Relaxed structures from a DFT study of Ni on Ga's site at the threading screw (c-type) dislocation in GaN (P63mc)

They can include metastable forms and reference structures, such as a clean host or a free molecule. Learned potentials proposed many of the starting structures, and made any amorphous part.

The defect in the dipole's cell (Ga335N336Ni, charge -1), relaxed in r2SCAN:
672
Lattice="17.5781 -19.2567 2.5678 20.6375 19.2567 -2.5087 0 0 10.3674" pbc="T T T"
N 15.377 13.295 -1.374
N 16.965 10.533 -1.33
N 23.31 10.564 -1.309
N 24.89 13.332 -1.297
N 20.136 10.552 -1.241
N 18.538 13.315 -1.181
N 21.714 13.326 -1.16
N 23.282 16.096 -0.991
Ga 13.754 8.694 -0.905
Ga 26.522 8.728 -0.907
N 20.103 16.087 -0.943
Ga 15.346 11.45 -0.786
Ga 15.352 5.946 -0.652
Ga 24.935 5.979 -0.699
Ga 16.945 8.701 -0.677
Ga 23.333 8.724 -0.677
Ga 24.922 11.477 -0.741
Ga 20.14 8.714 -0.599
Ga 18.533 11.46 -0.612
Ga 21.728 11.47 -0.599
Ga 16.924 14.211 -0.56
Ga 18.552 5.959 -0.508
Ga 21.749 5.967 -0.52
Ga 20.118 14.215 -0.456
Ga 23.314 14.223 -0.512
Ga 23.365 3.219 -0.359
Ga 16.967 3.21 -0.324
Ga 20.166 3.217 -0.279
N 4.243 3.236 -0.249
Ga 18.5 16.96 -0.236
Ga 21.691 16.966 -0.224
Ga 12.202 0.462 0.023
Ga 15.396 0.467 -0.004
Ga 18.587 0.468 0.008
Ga 21.773 0.474 0.017
Ga 24.955 0.453 0.011
N 32.798 3.214 -0.019
N 7.492 3.225 0.063
N 9.263 0.386 0.237
Ga 2.623 2.286 0.232
Ga 17.018 -2.283 0.327
Ga 23.409 -2.277 0.397
Ga 5.823 2.284 0.355
Ga 34.437 2.265 0.374
N 31.23 5.977 0.447
N 28.274 -3.218 0.525
Ga 13.831 -2.281 0.483
N 9.052 5.944 0.51
Ga 31.225 2.244 0.623
N 29.586 3.227 0.593
Ga 26.585 -2.29 0.688
N 10.621 8.696 0.709
N 29.656 8.739 0.715
N 29.799 -5.972 0.833
Ga 24.98 -5.034 0.805
N 8.947 -3.141 0.773
N 10.74 3.21 0.813
Ga 32.86 5.016 0.826
N 7.427 -5.919 0.912
Ga 12.245 -5.019 0.905
Ga 10.635 -2.242 0.937
Ga 9.05 2.383 0.876
Ga 7.392 5.028 0.878
N 28.064 5.974 0.889
N 12.225 5.94 0.98
N 26.484 8.737 1.049
Ga 10.65 -7.765 1.131
Ga 26.569 -7.792 1.098
N 13.795 8.691 1.051
Ga 28.155 -5.023 1.222
N 31.393 -3.187 1.169
Ga 8.986 7.774 1.16
N 15.391 11.437 1.168
N 24.896 11.5 1.215
N 5.808 -3.161 1.312
N 26.516 3.164 1.288
Ga 29.704 5.018 1.275
N 15.377 5.917 1.305
N 24.913 5.952 1.255
N 16.967 8.686 1.278
N 23.316 8.721 1.277
N 18.551 11.466 1.342
Ga 9.061 -4.982 1.357
N 13.806 3.135 1.443
Ga 10.585 5.02 1.397
N 18.559 5.931 1.448
N 21.739 5.945 1.435
N 20.141 8.706 1.356
N 21.723 11.482 1.355
N 16.968 14.227 1.396
N 23.302 14.254 1.443
Ga 7.475 -7.768 1.486
Ga 29.742 -7.8 1.467
N 34.506 -3.168 1.534
Ga 12.165 7.782 1.547
Ga 28.113 7.8 1.518
N 20.13 14.239 1.498
Ga 29.742 -2.26 1.568
N 16.981 3.163 1.634
N 23.349 3.176 1.598
Ga 31.327 -5.042 1.709
N 7.159 -0.369 1.663
N 28.289 0.236 1.67
Ga 28.137 2.15 1.653
N 20.167 3.175 1.678
Ga 13.756 10.532 1.662
Ga 26.52 10.565 1.702
N 18.534 16.996 1.719
N 21.703 17.002 1.731
Ga 5.871 -5.03 1.779
N 4.156 -0.389 1.806
Ga 26.546 5.031 1.775
Ga 15.351 7.779 1.847
Ga 24.936 7.801 1.829
Ga 7.392 -2.252 1.886
N 1.01 -0.408 1.854
N 32.854 -0.379 1.869
N 36.048 -0.408 1.921
Ga 13.757 5.025 1.874
Ga 16.949 10.525 1.902
Ga 23.332 10.557 1.919
Ga 15.363 13.254 1.86
Ga 24.923 13.319 1.931
N 29.597 -0.34 2.004
N 12.254 0.289 1.979
N 15.42 0.394 1.952
N 18.599 0.415 1.964
N 21.789 0.417 1.974
N 24.99 0.396 1.971
Ga 18.549 7.788 1.999
Ga 21.744 7.8 1.994
Ga 20.138 10.546 1.989
Ga 18.534 13.29 2.049
Ga 12.235 2.218 2.059
Ga 16.959 5.039 2.1
Ga 23.353 5.049 2.065
Ga 21.726 13.303 2.068
N 18.602 -16.026 2.249
Ga 4.24 -2.279 2.186
Ga 32.885 -2.294 2.171
N 2.613 2.35 2.188
Ga 20.158 5.046 2.159
Ga 23.312 16.058 2.235
N 15.386 -16.031 2.298
N 17.022 -2.337 2.282
N 20.216 -2.329 2.269
Ga 8.803 0.341 2.312
Ga 15.391 2.287 2.321
Ga 24.967 2.296 2.252
N 34.434 2.342 2.333
N 5.801 2.379 2.305
Ga 20.114 16.044 2.284
N 13.841 -2.36 2.435
N 23.423 -2.334 2.357
Ga 18.579 2.297 2.398
Ga 21.774 2.302 2.39
N 16.998 -13.291 2.498
N 20.209 -13.289 2.512
N 18.617 -5.072 2.49
N 21.815 -5.068 2.545
N 13.787 -13.29 2.639
N 18.608 -10.551 2.606
N 17.012 -7.812 2.63
N 20.213 -7.81 2.623
N 15.422 -5.078 2.585
Ga 2.589 0.461 2.589
Ga 5.711 0.473 2.585
N 31.222 2.414 2.61
N 23.423 -13.295 2.697
N 15.403 -10.551 2.678
N 21.814 -10.552 2.69
N 26.658 -2.401 2.655
Ga 17.017 -0.453 2.703
Ga 26.645 -0.456 2.708
Ga 20.2 -0.446 2.706
Ga 23.397 -0.437 2.739
Ga 34.456 0.442 2.684
Ga 31.335 0.533 2.686
Ga 37.637 0.453 2.665
Ga 17.001 -16.975 2.798
N 13.814 -7.811 2.79
N 23.412 -7.811 2.768
N 25.008 -5.071 2.762
Ga 13.852 -0.458 2.755
N 8.963 2.268 2.832
N 7.421 5.057 2.832
N 32.844 5.08 2.782
N 25.016 -10.56 2.927
N 12.202 -10.53 2.896
N 12.233 -5.087 2.857
N 10.68 -2.42 2.897
Ga 18.625 -3.2 2.983
Ga 21.815 -3.191 3.025
Ga 4.197 3.21 2.978
Ga 15.409 -14.229 3.115
Ga 18.601 -14.224 3.058
Ga 21.789 -14.224 3.15
N 10.609 -7.766 3.088
N 26.602 -7.813 3.054
Ga 15.45 -3.208 3.069
Ga 10.719 -0.534 3.107
N 9.032 7.763 3.118
Ga 17.013 -11.473 3.233
Ga 20.199 -11.469 3.242
Ga 17.031 -5.96 3.205
Ga 20.213 -5.952 3.189
N 28.202 -5.091 3.18
Ga 25.005 -3.183 3.222
Ga 32.857 3.197 3.203
N 29.633 5.046 3.232
Ga 15.43 -8.72 3.338
Ga 18.614 -8.714 3.258
Ga 21.797 -8.712 3.331
Ga 23.391 -5.951 3.328
N 9.008 -4.988 3.318
Ga 7.375 3.177 3.275
Ga 13.824 -11.471 3.375
Ga 23.383 -11.472 3.41
N 29.788 -7.811 3.423
N 7.431 -7.749 3.444
Ga 13.856 -5.971 3.381
Ga 12.305 -3.238 3.363
N 10.629 4.969 3.36
N 29.918 -2.54 3.503
N 12.205 7.751 3.506
N 28.067 7.803 3.476
Ga 12.239 -8.701 3.56
Ga 24.974 -8.719 3.552
Ga 26.554 -5.964 3.631
N 13.787 10.529 3.618
Ga 10.648 -11.465 3.66
Ga 10.655 -5.931 3.72
N 31.415 -5.097 3.662
N 5.84 -4.978 3.737
Ga 28.172 -3.256 3.747
N 27.951 2.234 3.692
N 26.464 5.042 3.73
Ga 8.98 5.923 3.734
Ga 31.283 5.947 3.67
N 26.485 10.569 3.659
N 7.425 -2.171 3.846
Ga 29.602 3.201 3.791
N 13.799 4.985 3.832
N 15.378 7.764 3.803
N 24.896 7.804 3.784
N 15.363 13.311 3.815
Ga 9.061 -8.693 3.887
Ga 28.15 -8.72 3.886
N 21.725 7.795 3.948
Ga 10.573 8.699 3.935
Ga 29.7 8.721 3.941
N 16.959 10.539 3.856
N 20.133 10.555 3.943
N 23.309 10.565 3.874
N 24.889 13.332 3.887
Ga 9.077 -3.164 3.977
N 12.246 2.177 4.004
Ga 10.569 3.137 4.006
N 23.308 5.036 4.02
N 18.553 7.781 3.953
N 18.533 13.319 4.004
N 21.712 13.327 4.024
Ga 29.745 -5.977 4.059
Ga 7.474 -5.929 4.138
N 32.963 -2.268 4.125
N 4.247 -2.232 4.142
Ga 29.729 -0.74 4.089
N 16.971 5.012 4.055
N 20.144 5.026 4.113
Ga 28.106 5.969 4.122
N 24.872 2.274 4.205
Ga 12.157 5.931 4.207
N 20.1 16.088 4.241
N 23.281 16.096 4.193
N 15.389 2.247 4.275
N 21.734 2.272 4.345
Ga 13.751 8.7 4.278
Ga 26.521 8.727 4.277
Ga 31.37 -3.313 4.443
N 18.566 2.264 4.352
Ga 15.338 11.46 4.399
Ga 24.922 11.477 4.443
Ga 5.889 -3.175 4.537
N 2.636 0.5 4.542
N 5.844 0.533 4.518
Ga 26.516 3.237 4.502
Ga 15.35 5.949 4.531
Ga 24.929 5.98 4.481
Ga 16.942 8.705 4.507
Ga 23.332 8.725 4.506
N 34.483 0.482 4.64
N 37.661 0.491 4.62
Ga 20.137 8.717 4.585
Ga 18.53 11.464 4.572
Ga 21.727 11.471 4.585
Ga 16.919 14.217 4.626
N 13.781 -0.506 4.712
N 16.984 -0.49 4.658
N 20.167 -0.484 4.661
N 23.321 -0.485 4.69
N 26.41 -0.492 4.69
N 31.3 0.424 4.656
Ga 13.75 3.199 4.665
Ga 18.548 5.962 4.676
Ga 21.742 5.974 4.664
Ga 20.115 14.216 4.728
Ga 23.313 14.223 4.672
N 16.997 -16.917 4.755
Ga 34.506 -3.224 4.758
Ga 28.02 0.525 4.819
Ga 23.342 3.235 4.827
N 18.605 -3.227 4.938
Ga 7.504 -0.403 4.902
N 4.245 3.238 4.935
Ga 16.963 3.212 4.86
Ga 20.157 3.221 4.904
N 18.601 -14.176 5.012
N 15.398 -3.229 5.025
N 21.81 -3.225 4.982
Ga 4.25 -0.449 5.039
Ga 18.495 16.961 4.95
Ga 21.689 16.966 4.96
N 15.401 -14.18 5.071
N 21.799 -14.169 5.104
N 20.216 -5.966 5.144
Ga 1.044 -0.46 5.082
Ga 32.874 -0.493 5.095
Ga 36.07 -0.472 5.149
N 10.466 -0.404 5.089
N 17.005 -11.443 5.187
N 20.208 -11.44 5.196
N 18.611 -8.704 5.212
N 17.009 -5.966 5.16
N 25.019 -3.22 5.177
Ga 12.201 0.462 5.207
Ga 15.392 0.467 5.179
Ga 18.58 0.469 5.192
Ga 21.754 0.48 5.202
Ga 24.904 0.504 5.164
N 7.494 3.227 5.247
N 32.814 3.219 5.162
N 13.804 -11.44 5.33
N 15.406 -8.703 5.292
N 21.816 -8.707 5.286
N 13.799 -5.958 5.337
N 23.422 -5.967 5.284
N 12.17 -3.202 5.327
N 23.411 -11.452 5.364
N 9.263 0.386 5.42
Ga 2.627 2.287 5.415
Ga 15.404 -16.061 5.523
Ga 18.593 -16.052 5.477
N 12.2 -8.695 5.517
N 25.017 -8.721 5.509
Ga 17.015 -2.283 5.511
Ga 20.205 -2.278 5.496
Ga 5.825 2.285 5.539
N 10.608 -11.454 5.617
N 26.619 -5.96 5.59
Ga 23.39 -2.262 5.584
Ga 34.449 2.264 5.555
N 31.238 5.981 5.627
Ga 17.006 -13.304 5.726
Ga 20.19 -13.298 5.74
N 10.591 -5.929 5.68
Ga 18.616 -5.034 5.719
N 28.244 -3.163 5.705
Ga 13.83 -2.282 5.667
N 29.593 3.233 5.747
N 9.053 5.947 5.694
Ga 18.606 -10.545 5.836
N 9.019 -8.692 5.844
N 28.197 -8.73 5.844
Ga 15.43 -5.036 5.815
Ga 21.803 -5.027 5.775
Ga 26.561 -2.198 5.816
Ga 31.246 2.242 5.788
Ga 13.824 -13.302 5.865
Ga 23.375 -13.304 5.923
Ga 15.422 -10.547 5.907
Ga 21.793 -10.544 5.919
Ga 17.02 -7.79 5.86
Ga 20.207 -7.787 5.853
N 10.621 8.703 5.892
N 29.656 8.739 5.898
Ga 13.834 -7.788 6.02
Ga 23.392 -7.785 5.997
N 29.783 -5.952 6.016
Ga 24.982 -5.009 5.991
N 8.947 -3.142 5.957
N 10.74 3.212 5.997
Ga 32.867 5.019 6.009
Ga 12.236 -10.542 6.122
N 7.427 -5.92 6.095
Ga 12.245 -5.02 6.088
Ga 10.634 -2.243 6.121
Ga 9.051 2.384 6.06
Ga 7.393 5.029 6.062
N 28.064 5.974 6.076
Ga 24.979 -10.555 6.155
N 12.224 5.943 6.164
N 13.793 8.7 6.234
N 26.484 8.738 6.233
Ga 10.649 -7.767 6.314
Ga 26.567 -7.78 6.282
Ga 8.987 7.777 6.343
Ga 28.144 -4.984 6.397
N 31.338 -3.144 6.386
Ga 29.718 5.029 6.447
N 24.902 5.963 6.437
N 15.38 11.46 6.353
N 24.895 11.501 6.399
Ga 9.06 -4.982 6.541
N 5.807 -3.161 6.496
N 26.484 3.189 6.455
N 15.376 5.921 6.488
N 16.963 8.694 6.462
N 20.138 8.71 6.54
N 23.312 8.726 6.461
N 18.546 11.472 6.526
N 21.719 11.485 6.539
Ga 29.735 -7.786 6.649
N 13.805 3.136 6.627
Ga 10.585 5.022 6.581
N 18.557 5.935 6.631
N 21.735 5.947 6.619
N 16.958 14.24 6.58
N 23.299 14.256 6.627
Ga 7.475 -7.769 6.67
N 34.497 -3.162 6.716
Ga 12.165 7.786 6.731
Ga 28.114 7.802 6.703
N 20.124 14.242 6.682
Ga 29.696 -2.156 6.776
N 7.159 -0.37 6.847
N 28.267 0.42 6.76
N 16.98 3.165 6.818
N 23.343 3.179 6.786
Ga 13.751 10.542 6.845
Ga 31.305 -5.023 6.895
Ga 28.146 2.338 6.926
N 20.163 3.177 6.861
Ga 26.52 10.566 6.886
N 18.521 16.999 6.904
N 21.697 17.003 6.915
Ga 5.871 -5.03 6.963
N 1.01 -0.408 7.038
N 4.156 -0.39 6.99
Ga 26.531 5.049 6.957
Ga 15.348 7.784 7.031
Ga 24.931 7.809 7.014
Ga 15.342 13.283 7.04
Ga 7.391 -2.252 7.07
N 32.853 -0.366 7.067
N 36.048 -0.407 7.109
N 15.42 0.394 7.136
N 18.598 0.416 7.149
N 24.992 0.401 7.133
Ga 13.757 5.027 7.058
Ga 16.942 10.537 7.084
Ga 23.329 10.56 7.103
Ga 24.921 13.32 7.114
N 29.496 -0.223 7.228
N 12.254 0.29 7.163
N 21.787 0.421 7.16
Ga 12.236 2.219 7.243
Ga 18.546 7.792 7.182
Ga 21.741 7.802 7.178
Ga 20.134 10.55 7.172
Ga 18.525 13.296 7.232
Ga 16.957 5.041 7.284
Ga 20.155 5.048 7.343
Ga 23.349 5.052 7.252
Ga 21.722 13.306 7.252
N 18.606 -16.024 7.433
Ga 4.239 -2.279 7.37
Ga 32.877 -2.281 7.355
N 2.615 2.35 7.372
Ga 24.964 2.299 7.438
Ga 23.308 16.06 7.419
N 15.395 -16.029 7.48
N 17.022 -2.336 7.466
N 20.215 -2.328 7.453
N 23.417 -2.325 7.542
Ga 8.803 0.341 7.495
Ga 15.39 2.288 7.505
N 34.446 2.345 7.515
N 5.802 2.378 7.489
Ga 20.105 16.049 7.468
N 13.84 -2.36 7.619
Ga 18.578 2.298 7.582
Ga 21.771 2.304 7.575
N 17.001 -13.289 7.681
N 20.211 -13.286 7.695
N 18.617 -5.071 7.674
N 21.816 -5.064 7.729
N 13.791 -13.287 7.822
N 18.609 -10.549 7.79
N 17.013 -7.811 7.814
N 20.215 -7.808 7.806
N 15.422 -5.077 7.768
N 26.649 -2.301 7.787
Ga 2.589 0.46 7.773
Ga 5.711 0.472 7.769
N 31.247 2.429 7.779
N 23.425 -13.292 7.881
N 15.404 -10.55 7.861
N 21.816 -10.548 7.874
N 25.016 -5.042 7.944
Ga 13.852 -0.458 7.939
Ga 17.017 -0.452 7.887
Ga 20.201 -0.445 7.891
Ga 23.405 -0.43 7.919
Ga 34.453 0.447 7.873
Ga 31.311 0.545 7.863
Ga 37.637 0.453 7.85
Ga 17.007 -16.974 7.981
N 13.815 -7.811 7.973
N 23.417 -7.801 7.951
N 12.233 -5.087 8.041
Ga 26.656 -0.361 7.981
N 8.963 2.267 8.015
N 7.422 5.056 8.016
N 32.854 5.087 7.966
N 25.018 -10.553 8.111
N 12.203 -10.529 8.078
N 10.68 -2.42 8.081
Ga 18.603 -14.223 8.241
N 26.604 -7.796 8.238
Ga 18.626 -3.2 8.167
Ga 21.816 -3.187 8.211
Ga 4.198 3.209 8.161
Ga 15.412 -14.228 8.299
Ga 21.791 -14.222 8.333
N 10.609 -7.765 8.272
Ga 15.45 -3.208 8.252
Ga 10.719 -0.534 8.291
N 9.033 7.761 8.302
Ga 17.014 -11.472 8.416
Ga 20.201 -11.467 8.426
Ga 18.616 -8.712 8.442
Ga 17.032 -5.959 8.389
Ga 20.215 -5.951 8.373
N 28.2 -5.041 8.357
Ga 25.025 -3.143 8.397
Ga 32.873 3.204 8.384
N 29.659 5.076 8.406
Ga 15.431 -8.719 8.521
Ga 21.8 -8.707 8.514
Ga 23.4 -5.937 8.509
N 9.007 -4.988 8.502
Ga 12.304 -3.238 8.547
Ga 7.376 3.176 8.458
N 10.63 4.968 8.543
Ga 13.826 -11.469 8.558
Ga 23.385 -11.469 8.593
N 29.783 -7.79 8.606
N 7.43 -7.749 8.627
Ga 13.856 -5.971 8.564
Ga 12.24 -8.7 8.743
Ga 24.977 -8.71 8.735
N 12.207 7.747 8.689
N 28.07 7.807 8.659
Ga 10.651 -11.461 8.842
Ga 26.559 -5.943 8.811
N 31.385 -5.04 8.843
N 29.852 -2.33 8.759
N 28.043 2.353 8.837
N 13.794 10.52 8.801
N 26.485 10.57 8.842
Ga 10.654 -5.931 8.904
N 5.838 -4.977 8.921
Ga 28.157 -3.202 8.924
N 26.469 5.048 8.913
Ga 8.98 5.921 8.918
Ga 31.298 5.966 8.855
N 7.424 -2.171 9.029
Ga 29.677 3.248 9.006
N 13.801 4.983 9.016
N 15.381 7.76 8.987
N 24.897 7.804 8.969
Ga 9.061 -8.692 9.071
Ga 28.15 -8.712 9.069
N 18.556 7.777 9.136
N 21.728 7.791 9.132
Ga 10.575 8.693 9.119
Ga 29.703 8.725 9.125
Ga 29.735 -5.955 9.244
Ga 9.077 -3.163 9.161
N 12.247 2.177 9.188
Ga 10.57 3.136 9.19
N 16.974 5.01 9.239
N 23.318 5.027 9.206
Ga 7.473 -5.928 9.322
N 4.244 -2.232 9.326
N 32.949 -2.244 9.301
Ga 29.495 -0.495 9.335
N 20.149 5.023 9.297
Ga 28.116 5.973 9.3
N 24.912 2.252 9.396
Ga 12.159 5.928 9.391
N 15.392 2.247 9.459
N 18.572 2.263 9.537
N 21.748 2.268 9.53
Ga 31.326 -3.241 9.602
Ga 5.888 -3.175 9.72
N 2.629 0.499 9.726
N 5.841 0.532 9.702
Ga 26.553 3.244 9.694
N 16.989 -0.489 9.842
N 20.178 -0.484 9.846
N 31.178 0.438 9.843
N 34.434 0.483 9.827
N 37.643 0.49 9.805
Ni 27.652 0.704 9.768
Ga 13.752 3.198 9.849
N 17.002 -16.917 9.939
Ga 34.487 -3.212 9.943
N 13.783 -0.506 9.896
N 23.349 -0.49 9.875
N 26.447 -0.654 10.025
N 18.609 -3.226 10.122
Ga 7.502 -0.403 10.086
N 18.603 -14.176 10.196
N 15.4 -3.228 10.209
N 21.816 -3.227 10.168
Ga 4.245 -0.449 10.222
N 15.406 -14.179 10.254
N 21.8 -14.17 10.287
N 17.01 -5.965 10.343
N 20.216 -5.966 10.328
Ga 1.033 -0.459 10.265
Ga 32.801 -0.486 10.268
Ga 36.041 -0.467 10.33
N 10.466 -0.404 10.273
N 17.007 -11.442 10.37
N 20.208 -11.442 10.379
N 18.612 -8.704 10.395
N 25.026 -3.258 10.359
N 23.411 -11.454 10.548
N 13.807 -11.436 10.514
N 15.407 -8.701 10.475
N 21.815 -8.711 10.468
N 13.8 -5.956 10.521
N 23.419 -5.979 10.465
N 12.171 -3.201 10.511
Ga 15.41 -16.059 10.707
Ga 18.595 -16.052 10.661
N 12.203 -8.69 10.7
N 25.017 -8.727 10.692
Ga 20.21 -2.279 10.68
N 10.616 -11.44 10.799
N 26.625 -5.975 10.771
Ga 17.009 -13.303 10.91
Ga 20.191 -13.299 10.924
N 10.591 -5.927 10.863
Ga 18.618 -5.033 10.903
Ga 13.831 -13.298 11.049
Ga 18.607 -10.545 11.02
N 9.02 -8.689 11.027
N 28.201 -8.737 11.027
Ga 17.021 -7.789 11.044
Ga 20.207 -7.788 11.036
Ga 15.431 -5.035 10.998
Ga 21.805 -5.031 10.957
Ga 23.376 -13.306 11.106
Ga 15.424 -10.545 11.091
Ga 21.792 -10.547 11.102
Ga 13.836 -7.785 11.203
Ga 23.39 -7.793 11.18
Ga 24.979 -10.559 11.338
Ga 12.242 -10.535 11.307
